Relaxed structures: P4/nmm ZrS(001) on Fd-3m LaNi2(100)

2 cells of ZrS(001) on 1 of LaNi2(100), with [1-10] along [011]; the film is strained by +1.3% and +1.3% in the plane and −1.8% along its normal. The learned potential PET-MAD placed the film on the substrate, for up to three pairs of terminations. DFT then relaxed up to 6 Å on each side of the interface, with the rest of the substrate held and the rest of the film rigid, and the same atoms of each slab alone.

The interface (7 La, 14 Ni, 12 S and 12 Zr atoms), relaxed in r2SCAN+rVV10:
45
Lattice="5.1454 0 0 0 5.1454 0 0 0 40.96" pbc="T T F"
La 2.571 5.134 6.525
Ni 0 1.243 7.613
Ni 0 3.894 7.62
La 2.573 2.563 8.387
Ni 1.337 5.142 9.278
Ni 3.805 5.142 9.28
La 0.002 2.573 10.221
Ni 2.574 1.291 11.107
Ni 2.574 3.853 11.105
La 0 0 12.008
Ni 1.286 2.573 12.918
Ni 3.859 2.573 12.918
La 2.58 0 13.854
Ni 0.012 1.296 14.71
Ni 0.012 3.851 14.71
La 2.605 2.573 15.689
Ni 1.327 0.001 16.442
Ni 3.967 0.001 16.505
La 0.009 2.574 17.674
Ni 2.624 1.219 18.243
Ni 2.624 3.929 18.242
S 1.975 0.002 20.093
S 4.899 2.577 20.43
Zr 2.337 2.575 20.637
Zr 4.512 0.004 20.698
Zr 2.227 0.004 22.759
Zr 4.681 2.577 22.911
S 4.781 0.005 23.299
S 2.124 2.576 23.315
S 2.167 0.004 25.637
S 4.74 2.576 25.637
Zr 4.741 0.005 26.182
Zr 2.168 2.578 26.182
Zr 2.165 0.004 28.299
Zr 4.738 2.577 28.299
S 4.737 0.002 28.842
S 2.165 2.574 28.842
S 4.738 2.562 31.138
S 2.165 5.135 31.138
Zr 2.165 2.562 31.797
Zr 4.738 5.135 31.797
Zr 4.724 2.561 33.759
Zr 2.151 5.133 33.759
S 2.151 2.558 34.453
S 4.724 5.131 34.453

The strained slab of P4/nmm ZrS(001) alone (12 S and 12 Zr atoms), relaxed in r2SCAN+rVV10:
24
Lattice="5.1454 0 0 0 5.1454 0 0 0 28" pbc="T T F"
S 2.256 0.013 6.849
S 4.829 2.586 6.849
Zr 4.829 0.014 7.527
Zr 2.256 2.586 7.527
Zr 2.258 0.011 9.55
Zr 4.83 2.584 9.55
S 4.83 0.011 10.097
S 2.257 2.584 10.097
S 2.257 0.013 12.4
S 4.83 2.586 12.4
Zr 4.831 0.014 12.945
Zr 2.258 2.587 12.945
Zr 2.256 0.013 15.062
Zr 4.828 2.586 15.062
S 4.828 0.011 15.605
S 2.255 2.584 15.605
S 4.828 2.571 17.901
S 2.256 5.144 17.901
Zr 2.255 2.571 18.56
Zr 4.828 5.144 18.56
Zr 4.814 2.57 20.522
Zr 2.242 5.142 20.522
S 2.241 2.567 21.216
S 4.814 5.14 21.216

The interface (7 La, 14 Ni, 12 S and 12 Zr atoms), relaxed in r2SCAN+rVV10:
45
Lattice="5.1454 0 0 0 5.1454 0 0 0 43.2" pbc="T T F"
La 2.554 2.595 7.174
Ni 2.533 0.008 7.645
La 5.144 0.013 9.478
Ni 2.575 1.357 9.561
Ni 2.577 3.792 9.564
Ni 1.204 2.573 11.149
Ni 3.943 2.573 11.148
La 2.569 5.143 11.933
Ni 5.144 1.255 12.863
Ni 0 3.892 12.866
La 2.573 2.573 13.758
Ni 1.268 5.133 14.694
Ni 3.859 5.134 14.696
La 5.139 2.528 15.546
Ni 2.566 1.284 16.463
Ni 2.549 3.918 16.486
La 5.123 5.097 17.422
Ni 1.309 2.606 18.186
Ni 3.822 2.668 18.178
La 2.538 0.399 19.352
Ni 5.089 3.052 20.18
S 3.765 1.724 21.676
S 1.209 4.294 21.664
Zr 1.177 1.724 22.324
Zr 3.799 4.288 22.317
Zr 3.761 1.714 24.376
Zr 1.184 4.295 24.37
S 1.19 1.718 24.915
S 3.753 4.289 24.915
S 3.754 1.715 27.201
S 1.181 4.288 27.201
Zr 1.182 1.717 27.745
Zr 3.755 4.29 27.745
Zr 3.752 1.716 29.863
Zr 1.18 4.289 29.863
S 1.179 1.714 30.406
S 3.752 4.286 30.406
S 3.752 1.701 32.702
S 1.18 4.274 32.702
Zr 1.179 1.701 33.361
Zr 3.752 4.274 33.361
Zr 3.739 1.7 35.322
Zr 1.166 4.272 35.322
S 1.165 1.697 36.017
S 3.738 4.27 36.017

The interface (7 La, 14 Ni, 12 S and 12 Zr atoms), relaxed in r2SCAN+rVV10:
45
Lattice="5.1454 0 0 0 5.1454 0 0 0 43.2" pbc="T T F"
Ni 0.004 1.285 7.375
La 2.572 2.581 7.416
Ni 0.002 3.862 7.378
Ni 1.368 0.001 8.901
Ni 3.78 0 8.902
La 0.001 2.571 9.707
Ni 2.575 1.32 10.628
Ni 2.573 3.825 10.626
La 0.002 5.143 11.517
Ni 1.286 2.573 12.439
Ni 3.859 2.573 12.439
La 2.573 0 13.348
Ni 5.125 1.298 14.247
Ni 5.132 3.852 14.245
La 2.515 2.577 15.125
Ni 1.29 0.01 16.017
Ni 3.979 0.004 16.065
La 5.096 2.584 17.065
Ni 2.656 1.224 17.744
Ni 2.676 3.825 17.686
La 0.973 0.061 19.166
S 5.092 1.572 21.629
S 2.393 4.282 21.648
Zr 2.542 1.733 22.227
Zr 4.933 4.115 22.28
Zr 5.022 1.631 24.303
Zr 2.442 4.202 24.308
S 2.446 1.627 24.804
S 5.022 4.209 24.829
S 5.027 1.638 27.122
S 2.455 4.211 27.122
Zr 2.455 1.639 27.667
Zr 5.028 4.212 27.667
Zr 5.026 1.639 29.785
Zr 2.453 4.211 29.785
S 2.452 1.636 30.328
S 5.025 4.209 30.328
S 5.026 1.624 32.623
S 2.453 4.197 32.623
Zr 2.453 1.624 33.283
Zr 5.025 4.197 33.283
Zr 5.012 1.623 35.244
Zr 2.439 4.195 35.244
S 2.439 1.62 35.939
S 5.011 4.193 35.939

The slab of Fd-3m LaNi2(100) alone (7 La and 14 Ni atoms), relaxed in r2SCAN+rVV10:
21
Lattice="5.1454 0 0 0 5.1454 0 0 0 25.6" pbc="T T F"
Ni 0.004 1.285 7.002
La 2.572 2.581 7.044
Ni 0.002 3.862 7.005
Ni 1.368 0.001 8.528
Ni 3.78 0 8.53
La 0.001 2.571 9.334
Ni 2.575 1.32 10.255
Ni 2.573 3.825 10.253
La 0.002 5.143 11.144
Ni 1.286 2.573 12.066
Ni 3.859 2.573 12.066
La 2.573 0 12.976
Ni 0.036 1.289 13.871
Ni 0.036 3.854 13.871
La 2.671 2.572 14.743
Ni 1.222 5.143 15.72
Ni 3.908 5.144 15.671
La 0.09 2.568 16.623
Ni 2.534 1.272 17.393
Ni 2.532 3.87 17.394
La 4.287 5.14 18.627
